Relaxed point defects in HgF2 (Fm-3m)

Each is one defect in a periodic cell, named by the atoms that it adds and removes. Nearby atoms may have rearranged, and its site needn't be the most stable one. Unless it was free, the lattice is the bulk crystal's, which may come from another functional.

One interstitial H atom (F32HHg16, charge +1), loosely relaxed in r2SCAN:
49
Lattice="-5.5473 5.5473 -5.5473 5.5473 5.5473 -5.5473 -5.5473 -5.5473 -5.5473" pbc="T T T"
F -4.241 4.226 -15.295
Hg -2.731 5.504 -13.822
F -6.778 4.31 -12.564
F -6.961 1.472 -12.508
F -4.078 4.135 -12.485
F -4.156 6.916 -12.444
F -9.658 1.288 -11.882
Hg -5.563 0.028 -11.106
Hg -2.731 2.73 -11.089
Hg -8.047 3.034 -11.125
Hg -5.467 5.617 -11.063
Hg -2.847 8.235 -11.074
Hg -0.27 10.809 -11.143
H -9.669 1.367 -10.753
F -6.999 -1.32 -9.72
F -1.303 1.304 -9.732
F -4.127 1.374 -9.705
F -6.933 1.474 -9.748
F -1.317 4.09 -9.715
F -4.092 4.159 -9.732
F -6.793 4.298 -9.663
F -1.383 6.87 -9.73
F -9.634 1.413 -9.643
F -4.146 6.924 -9.444
Hg -5.577 -2.748 -8.321
Hg -2.779 0.016 -8.33
Hg -5.522 2.724 -8.333
Hg -0.027 2.794 -8.289
Hg -2.737 5.507 -8.307
Hg 2.744 5.56 -8.334
Hg 0.038 8.306 -8.332
F -4.067 -1.496 -6.973
F 4.001 4.001 -7.023
F -4.248 4.138 -6.97
F 1.309 4.147 -6.958
F -6.852 -1.466 -6.914
F -6.921 1.304 -6.941
F -4.154 1.337 -6.926
F -1.39 1.457 -6.933
F -1.457 4.232 -6.921
F 1.403 6.922 -6.927
Hg -2.804 2.797 -5.553
Hg -5.509 -0.037 -5.547
F -4.071 -1.401 -4.207
F -4.153 1.404 -4.161
F -1.375 1.458 -4.173
F 1.323 4.151 -4.199
F 4.019 4.021 -4.122
F -1.336 1.291 -1.409

One interstitial H atom (F32HHg16, charge -1), loosely relaxed in r2SCAN:
49
Lattice="-5.5473 5.5473 -5.5473 5.5473 5.5473 -5.5473 -5.5473 -5.5473 -5.5473" pbc="T T T"
Hg -2.777 5.543 -13.87
F -4.153 4.144 -12.483
Hg -5.548 5.543 -11.098
Hg -2.776 8.317 -11.098
Hg -2.774 2.771 -11.044
F -1.342 1.329 -9.769
F -4.211 4.201 -9.757
F -1.336 4.215 -9.762
F -4.211 1.341 -9.747
F -6.946 1.392 -9.71
F 1.39 1.394 -9.692
F -4.153 6.938 -9.693
F -1.398 6.94 -9.709
F -1.398 9.695 -9.697
Hg -2.774 0.044 -8.326
Hg -5.511 2.769 -8.326
H -2.69 2.794 -8.348
Hg -0.06 2.772 -8.325
Hg -2.771 5.492 -8.325
Hg 2.769 5.544 -8.325
Hg -0.002 8.317 -8.324
F -6.945 -1.398 -6.951
F -1.398 -1.398 -6.952
F 1.392 1.393 -6.951
F -6.943 4.148 -6.955
F -4.153 6.935 -6.954
F -4.152 -1.395 -6.941
F -4.203 1.345 -6.906
F -1.344 1.335 -6.884
F -6.941 1.392 -6.941
F 1.391 4.146 -6.94
F -4.207 4.197 -6.891
F -1.338 4.212 -6.886
F -1.399 6.939 -6.94
F 1.393 6.939 -6.948
F 4.146 6.94 -6.942
Hg -2.779 -2.777 -5.551
Hg -5.544 0.002 -5.555
Hg -2.772 2.772 -5.599
Hg -5.547 5.541 -5.552
Hg 0 5.547 -5.548
F -4.156 -1.399 -4.16
F -1.398 -1.399 -4.15
F -4.152 1.394 -4.153
F -1.398 1.394 -4.162
F -4.15 4.146 -4.163
F 1.394 4.152 -4.161
F -1.396 4.15 -4.15
Hg -0.002 2.772 -2.776
